Relaxed crystal structures

AgTe (Pnma), relaxed in r2SCAN+rVV10:
{"group": "Pnma", "cell": {"a": 19.879, "b": 8.94, "c": 4.663}, "sites": [["Ag", "8d", 0.0689, 0.0031, -0.1072], ["Ag", "4c", 0.0581, 0.25, 0.2882], ["Ag", "4c", 0.1547, 0.75, 0.7859], ["Te", "4c", -0.0249, 0.25, -0.2022], ["Te", "8d", 0.1585, 0.0225, 0.4324], ["Te", "4c", 0.2401, 0.25, 0.6905]]}

NaAg3Te4 (Pnma), relaxed in r2SCAN+rVV10:
{"group": "Pnma", "cell": {"a": 20.19, "b": 9.375, "c": 4.566}, "sites": [["Ag", "8d", 0.0609, 0.0387, -0.1432], ["Ag", "4c", 0.044, 0.25, 0.3458], ["Na", "4c", 0.1581, 0.75, 0.7061], ["Te", "4c", -0.0416, 0.25, -0.1461], ["Te", "8d", 0.1512, 0.0354, 0.3876], ["Te", "4c", 0.2285, 0.25, 0.6433]]}

Li3AgTe4 (Pnma), relaxed in r2SCAN+rVV10:
{"group": "Pnma", "cell": {"a": 18.87, "b": 8.814, "c": 5.003}, "sites": [["Li", "8d", 0.0819, 0.0286, -0.0589], ["Li", "4c", 0.0398, 0.25, 0.4359], ["Ag", "4c", 0.1566, 0.75, 0.7685], ["Te", "4c", -0.0218, 0.25, -0.0653], ["Te", "8d", 0.1492, 0.0144, 0.4443], ["Te", "4c", 0.2348, 0.25, 0.6506]]}

LiAg3Te4 (Pnma), relaxed in r2SCAN+rVV10:
{"group": "Pnma", "cell": {"a": 19.511, "b": 9.059, "c": 4.677}, "sites": [["Ag", "8d", 0.0709, 0.012, -0.1123], ["Li", "4c", 0.0548, 0.25, 0.3503], ["Ag", "4c", 0.1503, 0.75, 0.7584], ["Te", "4c", -0.0237, 0.25, -0.1602], ["Te", "8d", 0.1566, 0.0207, 0.409], ["Te", "4c", 0.2385, 0.25, 0.6463]]}

LiAgTe2 (Pnma), no spin, relaxed in r2SCAN+rVV10:
{"group": "Pnma", "cell": {"a": 19.748, "b": 8.728, "c": 4.793}, "sites": [["Li", "8d", 0.0778, 0.0361, -0.07], ["Ag", "4c", 0.0458, 0.25, 0.4234], ["Ag", "4c", 0.1589, 0.75, 0.7725], ["Te", "4c", -0.0271, 0.25, -0.0737], ["Te", "8d", 0.1535, 0.0167, 0.4371], ["Te", "4c", 0.2369, 0.25, 0.6669]]}

Li2AgCuTe4 (Pnma), no spin, relaxed in r2SCAN+rVV10:
{"group": "Pnma", "cell": {"a": 19.308, "b": 8.502, "c": 4.82}, "sites": [["Li", "8d", 0.0824, 0.0408, -0.019], ["Ag", "4c", 0.0454, 0.25, 0.4733], ["Cu", "4c", 0.157, 0.75, 0.7974], ["Te", "4c", -0.0272, 0.25, -0.0257], ["Te", "8d", 0.1544, 0.0062, 0.4827], ["Te", "4c", 0.247, 0.25, 0.6715]]}

LiAgTe2 (Pnma), relaxed in r2SCAN+rVV10:
{"group": "Pnma", "cell": {"a": 19.737, "b": 8.727, "c": 4.795}, "sites": [["Li", "8d", 0.0778, 0.0363, -0.0704], ["Ag", "4c", 0.0455, 0.25, 0.4231], ["Ag", "4c", 0.1589, 0.75, 0.7719], ["Te", "4c", -0.0273, 0.25, -0.0741], ["Te", "8d", 0.1534, 0.0167, 0.4367], ["Te", "4c", 0.2368, 0.25, 0.6662]]}
